Relaxed structures from a DFT study of an O vacancy near the interface of amorphous HfO2 on amorphous In2O3

They can include metastable forms and reference structures, such as a clean host or a free molecule. Learned potentials proposed many of the starting structures, and made any amorphous part.

A reaction's end (Hf40In52O157), relaxed in r2SCAN:
249
Lattice="11 0 0 0 11 0 0 0 26.2338" pbc="T T T"
O 5.902 9.433 0.091
O 9.501 7.05 0.159
Hf 7.672 8.118 0.178
O 0.052 4.555 0.337
Hf 5.583 5.439 0.322
In 1.846 5.69 0.537
O 3.923 6.449 0.508
O 1.023 0.766 0.597
In 9.825 0.239 0.661
O 7.705 0.842 0.734
O 2.721 3.641 1.007
O 2.812 9.592 1.133
In 5.717 0.283 1.356
In 0.733 2.912 1.44
O 6.456 7.126 1.55
In 4.406 8.268 1.524
O 3.77 1.216 1.602
O 8.639 9.262 1.61
O 9.832 2.019 1.927
In 10.711 8.279 1.891
O 1.498 7.182 2.039
In 7.855 2.941 2.092
O 5.62 4.505 2.074
In 2.09 0.108 2.462
O 6.109 1.895 2.665
In 4.199 3.011 2.706
O 8.223 4.871 2.844
O 0.949 4.691 2.892
O 5.438 9.833 2.924
O 0.183 10.113 3
O 1.299 1.912 3.291
In 7.438 9.238 3.289
O 4.309 7.297 3.447
In 6.387 5.952 3.458
In 10.089 5.31 3.595
In 2.347 6.386 3.75
O 10.057 7.433 3.727
In 10.199 1.527 3.979
O 3.503 4.463 4.136
O 8.194 2.227 4.186
O 7.123 7.615 4.43
O 2.646 10.552 4.492
In 1.602 3.557 4.629
In 6.352 1.055 4.678
O 4.358 1.991 4.672
In 4.199 8.992 4.811
O 7.876 10.553 4.823
O 10.452 3.478 4.904
In 0.739 9.566 4.991
O 2.217 8.037 5.193
O 6.387 5.014 5.424
O 1.351 5.573 5.531
In 8.899 7.561 5.566
O 10.651 0.469 5.684
In 8.229 3.658 5.736
O 9.196 5.541 5.658
In 4.758 3.712 5.849
In 3.198 0.835 6.144
O 5.085 10.629 6.071
O 6.654 2.413 6.363
O 1.832 2.542 6.428
O 10.318 8.886 6.459
O 4.561 7.895 6.646
In 8.927 10.538 6.649
In 10.818 4.906 6.84
In 2.631 6.744 6.924
O 7.546 7.927 7.13
O 4.126 5.187 7.234
In 5.971 6.338 7.177
In 0.294 1.621 7.521
O 4.175 2.305 7.507
O 9.678 3.197 7.556
O 1.853 10.915 7.627
In 5.661 9.368 7.84
In 5.989 1.424 8.052
O 1.495 5.014 8.136
O 7.373 10.777 8.102
O 10.079 0.144 8.386
O 1.568 7.723 8.418
In 2.946 3.637 8.549
O 9.825 6.039 8.455
In 0.407 9.419 8.518
O 7.21 5.154 8.603
In 8.184 7.281 9.05
O 5.949 7.698 9.101
O 4.678 10.922 9.054
O 1.472 2.186 9.362
In 9.012 4.042 9.408
In 2.669 0.389 9.615
In 0.625 6.224 9.563
O 9.623 8.825 9.626
O 6.469 2.31 9.843
In 8.617 10.89 9.982
O 4.037 4.32 10.134
In 6.061 4.387 10.201
O 1.367 9.98 10.428
O 10.686 4.599 10.548
O 9.404 1.918 10.62
O 6.645 10.011 10.93
In 5.499 0.797 11.017
In 0.397 2.728 11.146
O 3.605 7.414 11.245
O 7.948 7.359 11.175
In 5.692 8.008 11.164
O 7.928 4.318 11.294
O 3.52 1.168 11.405
O 0.618 7.091 11.437
O 5.789 5.888 11.723
In 9.783 8.256 11.712
In 2.057 8.62 11.835
O 1.953 4.241 11.971
In 3.725 5.417 11.959
O 9.066 10.266 12.003
In 8.321 2.591 12.397
O 6.785 1.191 12.57
In 7.701 5.909 12.716
O 0.943 1.485 12.835
In 0.248 5.394 12.767
In 2.965 2.444 13.022
O 10.28 3.586 13.022
O 4.59 3.699 13.148
O 5.855 8.629 13.229
O 0.224 9.038 13.235
In 7.223 10.222 13.173
O 9.574 6.778 13.33
In 10.464 10.975 13.325
O 3.15 9.065 13.551
O 9.225 1.512 14.042
O 7.269 3.563 14.176
O 4.025 6.086 14.195
O 1.666 3.79 14.502
O 3.613 1.09 14.569
O 6.768 6.082 14.571
O 0.85 6.395 14.589
Hf 0.142 2.604 14.685
Hf 4.554 8.096 14.723
O 8.747 9.235 14.692
In 2.244 10.484 14.721
Hf 5.447 4.376 14.793
Hf 10.483 7.934 14.986
O 6.851 0.323 15.139
O 0.464 0.507 15.191
Hf 2.44 5.488 15.524
Hf 7.925 2.214 15.568
O 9.714 3.587 15.707
O 1.17 8.847 15.668
O 6.188 8.451 15.903
Hf 4.904 0.661 16.108
O 3.691 3.928 16.061
O 3.82 9.79 16.055
O 5.912 2.615 16.233
O 9.322 6.542 16.239
Hf 7.225 6.854 16.406
O 3.344 7.193 16.351
Hf 8.021 10.052 16.453
O 9.039 0.834 16.602
O 5.765 5.418 16.725
O 0.915 2.335 16.83
O 10.067 9.528 16.937
Hf 10.95 0.605 17.301
Hf 9.448 4.73 17.294
Hf 2.276 8.571 17.292
O 1.691 5.101 17.358
O 8.063 3.23 17.477
O 6.186 10.752 17.469
O 3.675 1.21 17.596
Hf 2.627 3.145 17.709
O 7.874 8.389 17.8
Hf 6.256 3.958 17.941
O 1.522 10.461 17.923
O 0.677 7.566 18.146
O 7.734 5.647 18.179
O 4.44 3.477 18.723
O 10.613 4.481 18.849
Hf 9.9 8.651 18.765
O 8.458 10.453 18.824
O 10.336 1.486 19.078
O 3.285 9.027 19.1
Hf 6.549 9.834 19.151
Hf 2.94 0.134 19.27
Hf 1.15 5.874 19.348
O 1.892 1.795 19.361
O 2.162 4.092 19.632
O 3.236 6.302 19.613
O 5.938 7.992 19.564
O 9.194 7.133 19.881
O 6.33 4.501 19.965
O 4.933 10.975 20.02
Hf 7.261 6.419 20.107
Hf 0.364 2.945 20.189
O 10.515 9.875 20.229
Hf 9.041 0.62 20.424
Hf 4.183 4.585 20.404
Hf 4.075 7.812 20.524
O 7.288 1.786 20.558
O 0.632 7.401 20.717
O 7.212 10.268 21.065
O 0.295 4.902 21.241
O 2.026 10.779 21.225
O 9.638 2.49 21.316
O 8.456 5.136 21.276
O 5.301 6.315 21.28
Hf 5.808 0.797 21.691
Hf 7.447 3.493 21.726
Hf 0.864 9.127 21.714
Hf 9.94 6.488 21.848
O 5.199 2.819 21.889
O 7.709 7.548 21.902
O 2.85 8.103 22.048
O 1.118 2.459 22.072
O 3.085 4.677 22.051
O 9.335 0.088 22.362
O 9.999 8.495 22.587
O 4.25 0.11 22.733
Hf 8.037 9.492 22.839
Hf 2.362 1.007 22.971
Hf 1.259 4.415 23.109
O 6.402 4.685 23.104
Hf 10.151 1.782 23.314
O 0.625 6.439 23.28
Hf 6.48 6.707 23.347
O 8.07 2.622 23.396
O 6.79 0.216 23.521
O 6.067 8.754 23.46
Hf 4.402 4.292 23.598
O 9.155 6.274 23.82
O 1.159 9.037 23.768
O 0.703 0.571 23.885
O 2.951 2.767 23.894
O 4.551 6.358 23.858
O 10.616 3.669 23.99
Hf 2.634 7.278 23.985
Hf 5.012 10.236 24.507
O 2.485 5.207 24.557
Hf 10.462 7.868 24.648
O 8.535 8.948 24.736
O 3.083 0.327 24.912
O 3.543 8.851 24.862
O 9.319 1.157 25.053
Hf 7.4 1.805 25.152
O 6.88 6.497 25.334
In 9.376 4.869 25.419
O 5.456 1.095 25.546
O 4.989 3.836 25.476
O 1.321 7.456 25.599
Hf 1.777 9.939 25.645
In 3.524 2.176 25.918
O 7.809 3.615 26.155
O 10.812 9.449 26.202
